Relaxed point defects in Cu4CdSi2S7 (Cc)

Each is one defect in a periodic cell, named by the atoms that it adds and removes. Nearby atoms may have rearranged, and its site needn't be the most stable one. Unless it was free, the lattice is the bulk crystal's, which may come from another functional.

Si in place of one Cd atom (Cd5Cu24S42Si13, charge +1, atomic moments summing to 0.7 μB), loosely relaxed in r2SCAN:
84
Lattice="-0.3697 0 9.6991 8.264 -9.6406 0.0188 8.264 9.6406 0.0188" pbc="T T T"
Cu 8.237 -2.247 0.033
Cu 8.277 3.964 0.028
S 2.796 -2.121 0.225
S 11.034 -5.374 0.257
S 11.018 1.079 0.278
Cu 11.711 -1.067 0.677
Cu 3.459 2.112 0.664
Cu 11.675 5.346 0.686
S 6.38 5.144 0.805
S 6.389 -1.002 0.915
S 14.616 1.949 0.863
Si 7.088 1.189 1.367
Cd 7.037 7.534 1.441
Cd 7.047 -5.338 1.464
S 9.977 -2.322 1.544
S 1.714 0.896 1.52
S 9.96 4.099 1.569
Si 10.505 -4.322 2.01
Si 2.235 -1.101 1.987
Si 10.497 2.109 2.039
S 5.154 2.155 2.205
S 5.007 -4.083 2.311
S 13.249 -0.942 2.358
Si 5.724 4.254 2.612
Si 5.666 -2.098 2.697
Si 13.941 1.046 2.672
S 8.95 -5.326 3.088
S 8.888 1.07 3.093
S 8.941 7.523 3.066
Cu 9.333 -7.599 3.395
Cu 9.315 -1.169 3.406
Cu 9.302 5.26 3.418
S 12.23 -4.359 3.5
S 3.922 -1.06 3.523
S 12.201 2.146 3.527
S 7.31 -8.518 4.017
S 7.306 -2.084 4.036
S 7.302 4.31 4.025
Cu 4.421 -5.315 4.24
Cu 4.435 1.116 4.175
Cu 12.67 -2.131 4.273
Cu 8.079 -4.084 4.882
Cu 8.106 2.312 4.872
Cu 8.075 8.758 4.857
S 10.843 -1.089 5.099
S 2.596 2.128 5.061
S 10.832 5.343 5.118
Cu 11.487 -5.346 5.527
Cu 3.246 -2.141 5.529
Cu 11.526 1.064 5.52
S 6.16 -5.142 5.705
S 14.427 -1.954 5.699
S 6.153 1.264 5.673
Cd 6.831 -7.523 6.291
Cd 6.851 -1.104 6.323
Cd 6.873 5.343 6.31
S 9.779 -4.107 6.413
S 1.509 -0.904 6.369
S 9.783 2.295 6.425
Si 2.033 1.092 6.82
Si 10.322 -2.112 6.875
Si 10.322 4.295 6.881
S 4.794 -2.266 7.205
S 13.066 0.926 7.207
S 4.8 4.162 7.169
Si 5.413 2.16 7.45
Si 5.483 -4.257 7.524
Si 13.751 -1.061 7.516
S 8.746 -7.522 7.901
S 8.766 -1.069 7.929
S 8.754 5.291 7.957
Cu 9.104 -5.262 8.27
S 3.726 1.067 8.326
Cu 9.094 1.226 8.326
Cu 9.139 7.581 8.255
S 12.02 -2.143 8.385
S 12.019 4.281 8.391
S 7.114 -4.272 8.905
S 7.009 1.992 8.939
S 7.121 8.524 8.864
Cu 4.287 -1.071 9.136
Cu 12.493 2.082 9.134
Cu 4.229 5.329 9.098
Cu 7.9 -8.751 9.702
